Relaxed structures from a DFT study of the reaction Si-CH3 + CH3OH → Si-OCH3 + CH4 of one molecule with one Si-CH3 bond in organosilicate glass (SiCOH) with two methyl groups to three Si (modelled as Si27C18O45H54)

They can include metastable forms, forms that only their symmetry keeps from distorting, and reference structures, such as a clean host or a free molecule. Many lattices were held, and may come from another functional. Learned potentials proposed many of the starting structures, and made any amorphous part.

A cell of the film with the gas or its products, at a minimum along the reaction's path (19 C, 58 H, 46 O and 27 Si atoms), relaxed in r2SCAN+rVV10:
150
Lattice="12.579 0.0609 0.2249 0.062 11.8359 0.0011 0.2299 -0.0009 12.4264" pbc="T T T"
O 0.912 9.935 0.05
Si 2.402 9.31 0.229
H 2.909 4.22 0.262
O 8.168 11.187 0.28
H 7.268 8.211 0.37
C 6.429 8.911 0.437
O 11.808 0.229 0.484
Si 4.344 11.789 0.468
H 9 5.93 0.644
O 3.407 10.498 0.682
H 11.476 3.117 0.857
Si 2.128 1.992 0.966
H 1.311 4.292 1.036
O 3.581 1.276 1.082
C 2.295 3.813 1.069
H 5.88 6.193 1.134
H 5.652 8.46 1.064
C 10.851 9.443 1.094
Si 12.252 10.617 1.115
H 1.831 7.111 1.171
Si 6.984 10.508 1.167
O 5.741 11.564 1.246
H 5.474 4.477 1.321
H 10.624 6.232 1.282
H 9.933 9.917 1.443
H 9.855 4.657 1.527
C 9.672 5.735 1.487
C 2.399 7.987 1.506
H 4.279 5.717 1.714
H 3.419 7.66 1.728
H 11.067 8.578 1.73
C 5.342 5.474 1.758
H 2.761 4.074 2.023
O 1.164 1.5 2.17
H 1.965 8.342 2.449
O 0.162 10.887 2.426
H 8.925 1.859 2.499
O 7.577 10.305 2.665
O 8.451 7.836 2.972
Si 0.352 0.491 3.119
Si 8.924 6.287 3.072
H 3.438 10.429 3.214
O 7.631 5.346 3.411
Si 6.001 5.464 3.471
C 8.751 1.737 3.575
H 8.354 0.729 3.721
O 11.539 1.251 3.75
Si 8.171 9.25 3.745
H 2.769 5.368 3.782
H 4.223 8.949 3.801
H 10.502 10.051 3.808
H 7.985 2.461 3.87
C 3.644 9.825 4.105
H 1.039 5.506 4.16
O 5.402 4.192 4.282
O 9.983 6.143 4.31
O 5.617 6.822 4.302
O 1.25 0.206 4.447
Si 10.318 2.031 4.478
O 10.68 3.625 4.503
C 9.706 9.871 4.536
C 2.044 5.483 4.594
O 2.436 9.344 4.702
H 1.826 10.097 4.732
H 4.237 10.415 4.813
O 7.02 8.99 4.876
H 4.945 1.313 5.121
H 2.235 6.459 5.055
H 9.538 10.793 5.099
O 1.83 2.674 5.166
H 10.064 9.11 5.239
Si 10.257 4.939 5.358
Si 6.319 7.672 5.496
H 6.624 1.677 5.553
Si 1.507 1.191 5.716
C 5.58 1.847 5.835
Si 5.244 3.648 5.819
Si 2.215 4.13 5.824
O 10.253 1.545 6.04
O 8.933 4.611 6.237
O 7.459 6.771 6.213
O 11.477 5.363 6.339
O 3.749 4.028 6.371
H 0.562 7.994 6.373
H 12.027 9.403 6.387
H 7.335 11.043 6.424
O 2.73 0.639 6.602
O 0.179 1.155 6.619
O 5.215 8.088 6.582
H 5.43 1.406 6.823
O 6.322 4.43 6.76
Si 7.656 5.33 6.957
O 1.186 4.349 7.081
C 12.37 8.646 7.102
H 8.4 0.236 7.329
Si 11.282 1.674 7.287
H 11.524 7.99 7.328
O 4.069 10.326 7.281
H 8.711 10.322 7.271
C 7.95 11.107 7.328
Si 12.177 4.622 7.625
O 11.396 3.196 7.817
Si 4.789 8.994 7.841
Si 2.91 11.34 7.754
O 1.508 10.579 7.875
O 10.737 0.691 8.44
Si 0.468 9.436 8.354
O 6.071 9.474 8.711
C 7.952 5.588 8.753
O 3.791 8.129 8.754
Si 6.904 10.882 8.811
O 5.833 0.325 8.941
H 4.311 3.04 8.866
H 8.734 6.336 8.915
H 12.45 6.552 9.142
O 3.224 0.166 9.176
C 11.97 5.572 9.175
H 7.039 5.956 9.234
H 8.251 4.66 9.25
H 2.408 5.494 9.401
H 10.909 5.704 9.409
O 1.222 8.405 9.364
O 11.853 10.256 9.39
Si 4.566 0.807 9.845
Si 11.353 11.746 9.751
C 4.419 2.638 9.88
Si 2.671 7.887 9.903
H 12.424 5.013 9.998
H 8.087 2.09 10.104
O 7.764 10.791 10.185
H 5.285 3.12 10.345
C 2.617 6.091 10.295
O 12.494 0.802 10.382
H 3.52 2.921 10.438
H 3.59 5.775 10.687
O 10.164 11.626 10.823
H 1.858 5.862 11.049
C 7.995 1.681 11.116
O 3.108 8.754 11.206
Si 8.594 11.754 11.199
O 4.792 0.172 11.32
H 6.954 1.778 11.435
H 12.24 3.781 11.733
H 8.601 2.292 11.793
H 10.718 2.887 11.83
Si 12.652 1.351 11.906
H 6.25 9.052 11.856
O 1.664 1.513 11.987
C 11.745 2.927 12.204
H 10.906 9.09 12.498

A cell of the film with the gas or its products, at a minimum along the reaction's path (19 C, 58 H, 46 O and 27 Si atoms), relaxed in r2SCAN+rVV10:
150
Lattice="12.579 0.0609 0.2249 0.062 11.8359 0.0011 0.2299 -0.0009 12.4264" pbc="T T T"
H 0.739 5.188 0.125
C 6.808 9.015 0.298
Si 2.781 9.101 0.297
C 11.35 2.699 0.404
H 12.61 6.885 0.369
H 7.667 8.343 0.389
O 8.241 11.503 0.436
Si 4.382 11.737 0.35
O 12.458 11.87 0.362
H 10.38 2.207 0.525
O 1.277 9.613 0.549
H 3.725 3.789 0.677
C 0.537 6.065 0.744
H 5.926 8.522 0.718
H 8.613 5.803 0.812
H 10.25 6.404 1.122
H 1.479 6.474 1.115
C 11.056 9.505 1.101
Si 2.241 1.945 1.209
Si 12.57 10.527 1.248
Si 7.098 10.602 1.179
O 5.724 11.483 1.206
O 3.28 0.698 1.29
H 10.167 10.109 1.308
H 11.675 3.052 1.388
H 5.588 4.963 1.351
H 5.96 6.685 1.444
C 3.085 3.53 1.526
C 9.446 5.782 1.524
H 9.811 4.752 1.583
O 3.342 8.357 1.625
H 2.364 4.34 1.657
H 12.484 5.834 1.811
H 4.327 6.137 1.801
H 11.079 8.659 1.796
C 5.383 5.882 1.908
O 1.077 1.649 2.303
H 3.709 3.473 2.424
O 0.23 10.963 2.565
H 8.928 1.935 2.663
O 7.57 10.373 2.717
C 3.381 9.016 2.899
H 4.128 9.821 2.897
O 8.452 7.922 3.093
Si 8.872 6.356 3.172
H 2.402 9.437 3.156
Si 0.374 0.564 3.271
O 7.575 5.474 3.627
Si 5.95 5.67 3.632
H 3.669 8.274 3.645
C 8.757 1.841 3.741
H 2.683 5.434 3.794
Si 8.18 9.356 3.826
H 10.485 10.222 3.807
H 8.313 0.855 3.909
O 11.526 1.248 3.914
H 8.029 2.607 4.027
H 0.958 5.544 4.198
O 5.292 4.357 4.331
O 10.011 6.165 4.331
O 1.312 0.311 4.57
Si 10.34 2.082 4.633
C 1.97 5.558 4.614
O 5.597 6.961 4.579
C 9.731 9.998 4.567
O 10.75 3.667 4.657
O 7.053 9.128 4.995
H 2.14 6.546 5.057
H 4.917 1.472 5.232
H 10.145 9.232 5.233
H 9.563 10.901 5.16
O 1.866 2.77 5.255
Si 10.266 5.009 5.436
H 6.6 1.883 5.607
Si 6.39 7.83 5.698
Si 1.549 1.294 5.832
C 5.56 2.035 5.915
Si 5.199 3.831 5.881
Si 2.185 4.246 5.882
O 10.269 1.601 6.197
O 8.918 4.684 6.282
O 7.566 6.93 6.36
O 3.713 4.218 6.455
O 11.433 5.495 6.455
H 7.394 11.241 6.546
O 0.219 1.278 6.735
H 0.249 8.186 6.675
O 2.769 0.792 6.753
O 6.296 4.633 6.78
H 11.819 9.698 6.848
H 5.45 1.608 6.914
O 5.357 8.257 6.856
Si 7.681 5.44 7.029
O 1.148 4.466 7.128
H 8.456 0.503 7.366
Si 11.321 1.77 7.419
O 4.194 10.516 7.376
H 8.817 10.597 7.382
C 8.035 11.362 7.427
C 12.204 8.911 7.508
Si 12.152 4.737 7.722
O 11.385 3.306 7.915
H 11.351 8.329 7.87
Si 3.014 11.494 7.892
O 1.649 10.666 8.031
Si 4.927 9.242 8.056
O 10.835 0.783 8.598
H 2.518 5.719 8.629
H 4.159 3.227 8.697
Si 0.565 9.636 8.653
C 7.98 5.6 8.836
O 6.205 9.769 8.899
Si 7.033 11.181 8.944
H 8.754 6.348 9.03
O 5.947 0.61 9.061
O 3.922 8.492 9.054
O 3.35 0.319 9.314
H 8.295 4.653 9.286
C 11.974 5.66 9.294
H 7.067 5.933 9.342
H 12.499 6.617 9.297
H 10.917 5.84 9.511
O 1.331 8.537 9.577
C 4.417 2.937 9.72
C 2.766 6.005 9.653
O 12.125 10.563 9.808
Si 4.647 1.131 9.893
H 3.782 5.65 9.855
Si 2.748 7.808 9.944
Si 11.434 0.203 9.991
H 5.315 3.489 10.017
H 12.38 5.053 10.111
H 8.207 2.328 10.165
H 2.092 5.476 10.332
O 7.918 11.129 10.306
H 3.589 3.248 10.366
O 12.541 1.27 10.53
O 10.241 0.094 11.064
C 8.129 2.002 11.209
Si 8.654 0.24 11.359
O 4.881 0.771 11.46
H 7.09 2.124 11.527
O 3.052 8.035 11.522
H 6.846 9.19 11.661
H 8.752 2.666 11.817
Si 12.796 1.501 12.128
O 1.742 1.97 12.162
H 11.441 3.569 12.182
O 3.962 10.34 12.306
H 11.193 9.118 12.506

A cell of the film after the reaction, with the volatile product taken out (18 C, 54 H, 46 O and 27 Si atoms), relaxed in r2SCAN+rVV10:
145
Lattice="12.579 0.0609 0.2249 0.062 11.8359 0.0011 0.2299 -0.0009 12.4264" pbc="T T T"
H 7.487 8.428 0.24
O 12.606 11.728 0.234
C 6.601 9.069 0.31
O 8.131 11.497 0.336
C 11.353 2.508 0.408
Si 2.713 9.341 0.446
Si 4.304 0.165 0.477
H 10.395 1.989 0.515
H 2.9 4.533 0.575
O 3.217 10.873 0.58
O 1.109 9.34 0.656
H 9.092 5.961 0.761
H 5.82 8.531 0.857
O 3.702 1.543 1.079
Si 2.227 2.229 1.062
C 10.899 9.611 1.084
H 6.09 6.353 1.229
Si 12.51 10.463 1.234
Si 7.01 10.644 1.165
H 10.07 10.302 1.26
O 5.676 11.577 1.319
H 11.668 2.84 1.402
C 2.38 4.022 1.39
H 5.394 4.731 1.38
H 10.7 6.356 1.394
H 1.398 4.489 1.518
C 9.773 5.816 1.608
O 3.421 8.432 1.59
H 10.01 4.749 1.671
C 5.426 5.727 1.833
H 4.428 6.172 1.779
H 10.818 8.779 1.79
O 1.274 1.527 2.171
H 2.953 4.177 2.308
O 0.184 10.983 2.521
H 9.018 2.114 2.581
O 7.599 10.375 2.656
C 3.372 8.87 2.959
O 8.529 7.927 3.051
H 4.071 9.7 3.118
Si 0.462 0.579 3.183
Si 9.001 6.377 3.179
H 2.361 9.196 3.234
O 7.697 5.448 3.518
Si 6.067 5.605 3.547
C 8.87 1.879 3.641
H 3.669 8.032 3.589
H 8.503 0.85 3.699
O 11.671 1.394 3.813
Si 8.221 9.366 3.765
H 10.507 10.291 3.762
H 2.787 5.584 3.937
H 8.09 2.551 4.014
O 5.424 4.324 4.316
H 1.041 5.585 4.266
O 10.057 6.238 4.423
O 5.703 6.931 4.438
O 1.375 0.317 4.497
C 9.754 10.044 4.514
Si 10.437 2.139 4.556
O 10.798 3.731 4.643
C 2.033 5.604 4.728
O 7.096 9.114 4.931
H 9.56 10.938 5.113
H 5.002 1.456 5.18
H 10.181 9.284 5.178
O 1.898 2.773 5.257
H 2.141 6.558 5.257
Si 10.339 5.044 5.481
H 6.683 1.826 5.595
Si 6.434 7.797 5.597
Si 1.589 1.274 5.783
C 5.641 1.995 5.885
Si 5.295 3.793 5.861
Si 2.259 4.226 5.923
O 10.342 1.597 6.1
O 8.999 4.7 6.333
O 7.596 6.911 6.301
O 3.805 4.164 6.437
H 7.393 11.179 6.446
O 11.531 5.48 6.497
O 2.802 0.744 6.701
O 0.256 1.219 6.683
O 5.348 8.194 6.715
O 6.374 4.596 6.782
H 0.325 7.992 6.753
H 11.857 9.466 6.81
H 5.5 1.558 6.875
Si 7.729 5.452 7.028
O 1.244 4.424 7.195
H 8.475 0.394 7.302
O 4.138 10.404 7.299
H 8.787 10.479 7.283
C 8.026 11.264 7.335
Si 11.36 1.733 7.354
C 12.251 8.738 7.529
Si 12.236 4.685 7.752
Si 2.991 11.416 7.817
O 11.453 3.257 7.879
H 11.408 8.159 7.915
Si 4.903 9.132 7.945
O 1.597 10.631 7.934
O 10.822 0.75 8.516
Si 0.563 9.591 8.625
H 4.194 3.117 8.817
C 7.993 5.676 8.833
O 6.174 9.669 8.795
Si 7.012 11.077 8.844
O 3.92 8.301 8.907
O 5.923 0.507 8.956
H 8.796 6.396 9.02
O 3.33 0.195 9.258
H 8.252 4.733 9.324
H 7.083 6.067 9.301
H 2.506 5.639 9.414
C 12.05 5.552 9.357
H 12.56 6.517 9.389
H 10.993 5.705 9.594
O 1.383 8.601 9.625
O 12.072 10.513 9.722
C 4.407 2.77 9.835
Si 11.392 0.154 9.915
Si 4.646 0.951 9.866
H 8.144 2.236 9.99
H 12.48 4.921 10.143
Si 2.829 7.992 10.071
H 5.29 3.308 10.196
O 7.905 11.026 10.2
C 2.733 6.179 10.338
O 12.508 1.207 10.462
H 3.549 3.041 10.458
H 3.698 5.815 10.71
C 8.089 1.941 11.044
O 10.258 11.879 10.992
H 1.97 5.928 11.082
Si 8.596 0.178 11.248
O 4.944 0.381 11.358
H 7.065 2.102 11.391
O 3.326 8.729 11.435
H 8.747 2.605 11.615
H 6.468 9.252 11.718
Si 0.252 1.329 11.828
O 1.752 1.944 12.03
H 11.419 3.394 12.212
H 11.02 9.215 12.494

A cell of the film after the reaction, with the volatile product taken out (18 C, 54 H, 46 O and 27 Si atoms), relaxed in r2SCAN+rVV10:
145
Lattice="12.579 0.0609 0.2249 0.062 11.8359 0.0011 0.2299 -0.0009 12.4264" pbc="T T T"
H 7.51 8.411 0.255
C 6.622 9.051 0.311
O 8.129 11.495 0.334
O 12.58 11.74 0.262
H 10.392 2.08 0.439
C 11.382 2.544 0.409
Si 2.708 9.346 0.437
Si 4.314 0.156 0.487
H 2.889 4.528 0.589
O 1.104 9.348 0.648
O 3.217 10.874 0.591
H 9.12 5.949 0.777
H 5.836 8.513 0.852
O 3.721 1.537 1.089
Si 2.241 2.215 1.078
C 10.897 9.603 1.099
H 6.107 6.32 1.229
Si 12.504 10.463 1.248
Si 7.021 10.629 1.167
H 10.064 10.285 1.29
O 5.681 11.553 1.329
H 11.661 2.809 1.433
C 2.379 4.009 1.406
H 5.394 4.707 1.396
H 10.73 6.315 1.423
H 1.391 4.461 1.537
C 9.79 5.793 1.629
O 3.412 8.419 1.568
H 10.008 4.722 1.696
C 5.436 5.707 1.84
H 4.443 6.161 1.782
H 10.827 8.758 1.789
O 1.293 1.509 2.187
H 2.953 4.172 2.322
O 0.191 10.969 2.539
H 9.049 2.062 2.582
O 7.618 10.363 2.655
C 3.335 8.82 2.947
O 8.546 7.915 3.058
H 3.988 9.682 3.131
Si 0.475 0.566 3.199
Si 9.014 6.365 3.194
H 2.307 9.084 3.224
O 7.708 5.438 3.528
C 8.887 1.87 3.649
Si 6.077 5.596 3.554
H 3.674 7.983 3.557
H 8.499 0.852 3.739
O 11.687 1.389 3.825
Si 8.237 9.356 3.768
H 10.527 10.277 3.775
H 8.117 2.569 3.991
H 2.807 5.582 3.962
O 5.432 4.322 4.331
H 1.057 5.564 4.267
O 10.066 6.229 4.443
O 5.715 6.928 4.437
O 1.384 0.304 4.516
C 9.766 10.035 4.522
Si 10.451 2.13 4.569
O 10.811 3.723 4.659
C 2.042 5.593 4.743
O 7.112 9.106 4.934
H 9.57 10.932 5.116
H 5.006 1.453 5.185
H 10.186 9.276 5.193
O 1.917 2.761 5.265
H 2.133 6.548 5.274
Si 10.349 5.035 5.499
H 6.689 1.821 5.59
Si 6.447 7.79 5.599
Si 1.601 1.267 5.798
C 5.649 1.989 5.889
Si 5.305 3.787 5.875
Si 2.271 4.215 5.937
O 10.354 1.586 6.112
O 7.605 6.899 6.303
O 9.01 4.69 6.351
H 7.388 11.177 6.445
O 3.816 4.157 6.454
O 11.542 5.471 6.512
O 2.812 0.738 6.719
O 0.269 1.222 6.697
O 5.36 8.185 6.716
O 6.385 4.585 6.799
H 0.286 7.995 6.75
H 11.813 9.469 6.837
H 5.515 1.547 6.878
Si 7.738 5.445 7.042
O 1.253 4.404 7.207
H 8.471 0.393 7.298
O 4.143 10.391 7.296
H 8.785 10.479 7.279
C 8.023 11.263 7.332
Si 11.37 1.726 7.368
C 12.224 8.738 7.543
Si 12.246 4.674 7.766
Si 2.995 11.398 7.823
O 11.455 3.25 7.895
H 11.39 8.156 7.945
Si 4.911 9.123 7.944
O 1.599 10.614 7.928
O 10.835 0.739 8.528
Si 0.562 9.581 8.627
H 4.185 3.094 8.823
C 8.002 5.684 8.845
O 6.177 9.664 8.799
Si 7.014 11.073 8.844
O 3.926 8.288 8.902
O 5.923 0.501 8.962
H 8.802 6.409 9.024
O 3.333 0.16 9.272
H 8.268 4.746 9.343
H 7.092 6.074 9.313
C 12.068 5.546 9.37
H 2.522 5.625 9.441
H 12.587 6.507 9.398
H 11.012 5.711 9.606
O 1.384 8.578 9.611
O 12.09 10.51 9.742
C 4.383 2.747 9.844
Si 11.404 0.149 9.931
Si 4.643 0.932 9.875
H 8.159 2.229 9.978
Si 2.835 7.988 10.067
H 5.251 3.295 10.223
H 12.492 4.913 10.157
O 7.915 11.023 10.196
C 2.754 6.177 10.357
O 12.516 1.206 10.478
H 3.51 3.006 10.452
H 3.725 5.823 10.723
C 8.098 1.938 11.033
O 10.265 11.874 11.002
H 2 5.929 11.111
Si 8.601 0.174 11.248
O 4.953 0.366 11.367
H 7.071 2.101 11.371
O 3.323 8.754 11.417
H 8.752 2.606 11.603
H 6.501 9.231 11.716
Si 0.259 1.333 11.844
O 1.768 1.924 12.046
H 11.534 3.468 12.252
H 11.017 9.224 12.502

A cell of the film after the gas was taken out (18 C, 54 H, 45 O and 27 Si atoms), relaxed in r2SCAN+rVV10:
144
Lattice="12.579 0.0609 0.2249 0.062 11.8359 0.0011 0.2299 -0.0009 12.4264" pbc="T T T"
O 0.927 9.733 0.076
O 8.153 11.249 0.238
H 2.9 4.301 0.347
H 7.324 8.257 0.254
Si 2.466 9.266 0.29
O 11.943 0.145 0.356
C 6.467 8.932 0.351
Si 4.333 11.805 0.438
H 8.993 5.971 0.625
O 3.35 10.56 0.703
O 3.614 1.333 1.009
Si 2.154 2.042 0.953
H 5.714 8.439 0.975
C 10.815 9.473 1.04
H 5.971 6.188 1.091
Si 6.988 10.525 1.116
Si 12.292 10.551 1.062
H 11.551 3.017 1.172
C 2.325 3.853 1.162
H 1.341 4.333 1.2
O 5.73 11.56 1.207
H 5.494 4.491 1.277
H 10.624 6.26 1.252
H 2.12 7.07 1.37
H 9.93 10.009 1.383
H 9.86 4.681 1.472
C 9.674 5.758 1.457
H 4.34 5.78 1.64
C 5.391 5.494 1.707
C 2.565 8.031 1.652
H 10.969 8.598 1.678
H 3.596 7.851 1.971
O 1.193 1.456 2.112
H 2.84 4.062 2.104
H 8.979 1.909 2.438
O 0.18 10.851 2.371
H 2.021 8.412 2.524
O 7.581 10.293 2.611
O 8.467 7.83 2.981
Si 0.398 0.443 3.076
Si 8.943 6.281 3.059
O 7.65 5.339 3.397
Si 6.02 5.471 3.432
C 8.802 1.746 3.508
H 8.399 0.735 3.617
O 11.584 1.216 3.7
Si 8.167 9.259 3.716
H 8.039 2.463 3.828
H 2.778 5.439 3.815
H 10.49 10.078 3.77
H 1.025 5.409 4.105
O 5.398 4.204 4.234
O 10.024 6.107 4.277
O 5.632 6.829 4.264
O 1.31 0.173 4.387
Si 10.367 1.999 4.429
O 10.743 3.59 4.493
C 9.697 9.897 4.502
C 2.006 5.454 4.588
O 7.009 9.007 4.848
H 4.954 1.327 5.093
O 1.915 2.627 5.117
H 2.087 6.417 5.105
H 9.528 10.821 5.062
H 10.06 9.139 5.206
Si 10.293 4.907 5.332
H 6.637 1.696 5.504
Si 6.345 7.666 5.461
Si 1.553 1.144 5.655
C 5.595 1.867 5.796
Si 5.257 3.666 5.776
Si 2.231 4.085 5.795
O 10.274 1.484 5.982
O 7.517 6.771 6.138
O 8.952 4.579 6.185
O 3.767 4.048 6.342
O 11.492 5.336 6.342
H 7.336 11.1 6.376
O 0.212 1.151 6.539
O 2.742 0.588 6.589
O 5.255 8.02 6.589
O 6.339 4.456 6.705
H 5.455 1.432 6.788
H 11.636 9.4 6.782
Si 7.69 5.332 6.897
H 12.654 7.958 6.866
O 1.191 4.263 7.048
Si 11.31 1.619 7.222
O 4.038 10.228 7.189
H 8.73 10.421 7.23
H 8.367 0.326 7.284
C 7.945 11.182 7.282
C 12.05 8.648 7.464
Si 12.187 4.552 7.607
Si 2.889 11.245 7.691
O 11.382 3.138 7.772
Si 4.821 8.962 7.82
O 1.48 10.476 7.764
H 11.215 8.083 7.888
O 10.805 0.599 8.363
Si 0.458 9.463 8.517
C 7.996 5.599 8.69
O 6.101 9.501 8.653
H 4.121 2.933 8.78
H 8.793 6.333 8.842
O 3.856 8.123 8.796
Si 6.901 10.926 8.761
O 5.783 0.329 8.891
H 8.282 4.669 9.192
C 12.024 5.459 9.191
H 7.093 5.986 9.173
H 12.532 6.426 9.188
O 3.253 11.836 9.152
H 2.448 5.497 9.393
H 10.971 5.613 9.446
O 1.304 8.44 9.456
O 12.039 10.411 9.675
Si 4.494 0.742 9.8
C 4.258 2.563 9.802
Si 11.382 11.879 9.798
H 12.474 4.85 9.982
Si 2.749 7.877 9.958
H 7.929 2.134 10.053
O 7.767 10.859 10.135
H 5.114 3.089 10.238
C 2.661 6.072 10.3
O 12.402 1.114 10.371
H 3.359 2.823 10.368
H 3.624 5.729 10.693
O 10.133 11.783 10.801
H 1.89 5.84 11.043
C 7.891 1.746 11.077
Si 8.558 11.84 11.163
O 4.764 0.13 11.279
O 3.221 8.682 11.292
H 6.858 1.814 11.43
H 8.498 2.399 11.712
H 6.27 9.085 11.781
Si 12.654 1.446 11.946
O 1.67 1.662 11.95
H 11.962 3.828 12.033
H 10.603 2.731 12.309
H 10.853 9.129 12.444
C 11.666 2.892 12.515

A cell of the film with the gas or its products, at a minimum along the reaction's path (19 C, 58 H, 46 O and 27 Si atoms), relaxed in r2SCAN+rVV10:
150
Lattice="12.1381 -0.1756 0.0355 -0.1779 12.2876 0.3125 0.0369 0.3095 12.2571" pbc="T T T"
O 12.057 0.679 0.08
H 10.861 5.162 0.27
C 4.423 10.535 0.358
H 9.338 3.209 0.488
H 3.973 9.538 0.452
C 9.847 2.269 0.707
H 5.453 10.474 0.723
O 1.93 11.798 0.708
H 9.088 1.489 0.84
O 4.196 0.967 0.982
O 7.205 4.453 0.981
Si 10.766 9.206 1.079
Si 5.604 1.714 1.169
H 12.068 4.249 1.175
C 11.432 5.137 1.203
O 4.716 6.711 1.16
O 11.729 10.505 1.325
Si 3.418 11.735 1.32
Si 0.292 6.829 1.406
H 8.615 10.329 1.399
H 8.459 8.575 1.549
O 6.724 0.625 1.631
H 10.363 2.39 1.664
O 11.457 7.911 1.759
C 9.098 9.43 1.792
H 10.721 5.023 2.028
O 5.557 2.891 2.293
Si 6.665 4.09 2.495
O 1.264 6.595 2.686
Si 5.081 6.696 2.726
H 9.128 9.517 2.882
O 3.33 11.343 2.894
O 5.912 5.377 3.124
O 5.99 7.994 3.071
O 6.531 10.559 3.092
O 8.711 -0.035 3.191
H 8.574 2.723 3.241
O 2.324 8.942 3.254
Si 6.936 12.115 3.294
H 11.884 -0.04 3.35
H 12.091 2.327 3.456
H 1.426 3.483 3.494
C 8.04 3.604 3.604
O 3.73 6.717 3.611
H 8.759 4.426 3.7
Si 2.257 7.376 3.682
H 11.207 10.569 3.826
Si 6.004 9.315 3.99
Si 3.087 10.179 3.975
C 0.551 3.154 4.066
O 6.328 0.417 4.269
H -0.045 4.042 4.301
H 10.971 6.214 4.306
C 11.205 11.54 4.328
O 4.516 9.642 4.528
H 7.663 3.372 4.605
H 10.869 7.919 4.755
Si 9.511 12.041 4.8
O 1.971 0.989 5.206
C 10.987 6.906 5.154
O 1.727 7.275 5.197
O 2.248 10.721 5.235
H 11.812 11.439 5.232
O 9.651 1.158 5.313
O 6.966 9.116 5.273
Si 1.077 2.278 5.6
O 8.881 10.86 5.728
Si 5.868 0.268 5.829
H 10.118 6.689 5.785
H 10.164 4.131 6.119
Si 0.409 6.94 6.086
Si 2.514 12.001 6.221
O 4.115 12.261 6.238
H 5.794 2.663 6.298
Si 7.605 10.122 6.396
O 11.938 1.617 6.532
O 2.005 3.227 6.547
Si 10.325 1.747 6.679
O 0.584 5.43 6.659
H 3.761 5.692 6.698
C 6.258 1.792 6.774
H 7.337 1.954 6.84
O 6.478 11.257 6.781
C 9.838 3.5 6.951
H 8.758 3.624 7.072
O 0.391 7.97 7.34
H 3.909 9.286 7.269
Si 1.725 4.555 7.436
H 8.808 8.377 7.54
C 3.304 5.471 7.669
H 5.859 1.71 7.79
H 0.782 11.436 7.838
O 9.809 0.807 7.895
H 10.33 3.873 7.857
C 8.099 9.148 7.86
C 1.84 11.709 7.897
H 2.09 0.34 8.178
H 3.146 6.418 8.192
H 5.019 8.21 8.155
H 4.016 4.877 8.254
H 7.237 8.658 8.318
C 4.297 9.035 8.265
H 5.434 10.616 8.261
H 2.373 10.922 8.435
H 8.592 9.764 8.617
H 9.922 6.783 8.746
O 1.036 4.131 8.845
Si 0.034 7.968 8.92
H 3.473 8.686 8.89
O 4.877 10.165 8.915
H 11.11 5.601 9.326
O 11.785 9.328 9.306
Si 9.561 0.357 9.429
C 10.794 6.647 9.395
H 7.24 4.191 9.468
H 7.059 11.856 9.507
O 1.377 7.545 9.738
C 7.773 0.269 9.842
H 7.292 1.249 9.762
O 10.04 11.167 9.938
H 6.531 7.547 10.118
H 2.316 1.667 10.254
H 3.525 2.964 10.338
O 10.311 1.409 10.404
Si 1.265 3.881 10.431
C 7.77 4.361 10.412
H 8.241 5.348 10.354
H 10.471 6.844 10.424
H 8.562 3.61 10.49
Si 11.244 10.255 10.495
C 2.56 2.622 10.732
O 0.294 11.38 11.042
O 11.962 3.302 11.101
O 1.692 5.288 11.123
Si 1.96 6.874 11.086
O 3.545 7.163 11.103
C 6.295 7.861 11.14
H 6.008 8.916 11.098
H 7.466 12.217 11.189
O 5.289 5.225 11.528
H 4.478 11.091 11.547
Si 11.078 2.067 11.669
H 7.211 7.77 11.735
O 10.702 9.313 11.71
H 2.694 2.436 11.8
Si 6.583 4.271 11.811
Si 4.954 6.803 11.815
O 6.084 2.723 12.025
O 1.241 7.539 12.373
Si 0.434 11.986 12.55
